Relaxed structures: Fm-3m Co2FeSi(100) on P4mm BaTiO3(100)

1 cell of Co2FeSi(100) on 1 of BaTiO3(100), with [01-1] along [010]; the film is strained by +2.2% and +0.6% in the plane and −1.6% along its normal. The learned potential PET-MAD placed the film on the substrate, for up to three pairs of terminations. DFT then relaxed up to 6 Å on each side of the interface, with the rest of the substrate held and the rest of the film rigid, and the same atoms of each slab alone.

The interface (5 Ba, 10 Co, 5 Fe, 15 O, 5 Si and 5 Ti atoms), relaxed in r2SCAN+rVV10:
45
Lattice="3.9762 0 0 0 4.0379 0 0 0 46.08" pbc="T T F"
O 1.981 1.968 7.024
Ba 0.01 0.02 7.069
O 3.968 1.98 8.935
Ti 2.004 2.074 8.917
O 1.986 3.969 8.927
Ba 0.004 0.014 10.975
O 1.986 1.972 10.964
O 0 1.974 12.935
Ti 1.988 2.087 12.935
O 1.988 3.953 12.935
Ba 0 0.013 14.923
O 1.988 1.974 14.923
O 0 1.974 16.911
Ti 1.988 2.087 16.911
O 1.988 3.953 16.911
Ba 0 0.013 18.899
O 1.988 1.974 18.899
O 0.007 1.974 20.884
Ti 1.978 2.08 20.886
O 1.991 3.954 20.898
O 1.99 1.985 22.865
Ba 3.975 4.031 22.854
O 0.001 2.003 24.779
Ti 1.989 1.998 24.86
O 1.988 4.017 24.992
Fe 0 1.996 26.681
Si 1.988 4.025 26.749
Co 1.988 2.006 28.014
Co 0 4.022 28.025
Si 0 2.004 29.389
Fe 1.988 4.023 29.42
Co 1.988 2.004 30.768
Co 0 4.024 30.776
Fe 0 2.004 32.154
Si 1.988 4.023 32.154
Co 1.988 2.004 33.529
Co 0 4.023 33.529
Si 0 2.004 34.904
Fe 1.988 4.023 34.904
Co 1.988 2.004 36.279
Co 0 4.023 36.279
Fe 0 2.004 37.653
Si 1.988 4.023 37.653
Co 1.988 2.004 39.028
Co 0 4.023 39.028

The strained slab of Fm-3m Co2FeSi(100) alone (10 Co, 5 Fe and 5 Si atoms), relaxed in r2SCAN+rVV10:
20
Lattice="3.9762 0 0 0 4.0379 0 0 0 25.6" pbc="T T F"
Fe 0.002 1.996 6.575
Si 1.99 4.015 6.62
Co 1.99 1.996 7.966
Co 0.002 4.015 7.964
Fe 1.99 4.015 9.346
Si 0.002 1.996 9.357
Co 1.99 1.996 10.73
Co 0.002 4.015 10.734
Fe 0.002 1.996 12.113
Si 1.99 4.015 12.113
Co 1.99 1.996 13.488
Co 0.002 4.015 13.488
Si 0.002 1.996 14.862
Fe 1.99 4.015 14.862
Co 1.99 1.996 16.237
Co 0.002 4.015 16.237
Fe 0.002 1.996 17.612
Si 1.99 4.015 17.612
Co 1.99 1.996 18.987
Co 0.002 4.015 18.987

The interface (5 Ba, 10 Co, 5 Fe, 15 O, 5 Si and 5 Ti atoms), relaxed in r2SCAN+rVV10:
45
Lattice="3.9762 0 0 0 4.0379 0 0 0 46.08" pbc="T T F"
O 1.981 1.968 7.006
Ba 0.01 0.02 7.051
O 3.968 1.98 8.916
Ti 2.004 2.074 8.899
O 1.986 3.969 8.909
O 1.986 1.972 10.946
Ba 0.004 0.014 10.956
O 0 1.974 12.916
Ti 1.988 2.087 12.916
O 1.988 3.953 12.916
Ba 0 0.013 14.905
O 1.988 1.974 14.905
O 0 1.974 16.893
Ti 1.988 2.087 16.893
O 1.988 3.953 16.893
Ba 0 0.013 18.881
O 1.988 1.974 18.881
O 0.028 1.973 20.871
Ti 1.948 2.089 20.865
O 1.998 3.949 20.869
O 1.995 1.985 22.852
Ba 3.971 4.032 22.868
O 0.001 2.006 24.81
Ti 1.99 1.994 24.817
O 1.988 4.024 24.811
Co 0.001 2.004 26.711
Co 1.988 4.02 26.709
Fe 1.989 2.002 27.936
Si 0.001 4.022 27.892
Co 0.001 2.002 29.362
Co 1.989 4.021 29.355
Si 1.989 2.002 30.675
Fe 0.001 4.021 30.68
Co 0.001 2.002 32.076
Co 1.989 4.021 32.076
Fe 1.989 2.002 33.451
Si 0.001 4.021 33.451
Co 0.001 2.002 34.826
Co 1.989 4.021 34.826
Si 1.989 2.002 36.201
Fe 0.001 4.021 36.201
Co 0.001 2.002 37.576
Co 1.989 4.021 37.576
Fe 1.989 2.002 38.951
Si 0.001 4.021 38.951

The strained slab of Fm-3m Co2FeSi(100) alone (10 Co, 5 Fe and 5 Si atoms), relaxed in r2SCAN+rVV10:
20
Lattice="3.9762 0 0 0 4.0379 0 0 0 25.6" pbc="T T F"
Co 0.001 2.006 6.707
Co 1.989 4.024 6.716
Fe 1.989 2.005 7.932
Si 0.001 4.024 7.914
Co 0.001 2.005 9.401
Co 1.99 4.024 9.396
Si 1.989 2.005 10.704
Fe 0.001 4.024 10.709
Co 0.001 2.005 12.113
Co 1.989 4.024 12.113
Fe 1.989 2.005 13.488
Si 0.001 4.024 13.488
Co 0.001 2.005 14.862
Co 1.989 4.024 14.862
Si 1.989 2.005 16.237
Fe 0.001 4.024 16.237
Co 0.001 2.005 17.612
Co 1.989 4.024 17.612
Fe 1.989 2.005 18.987
Si 0.001 4.024 18.987
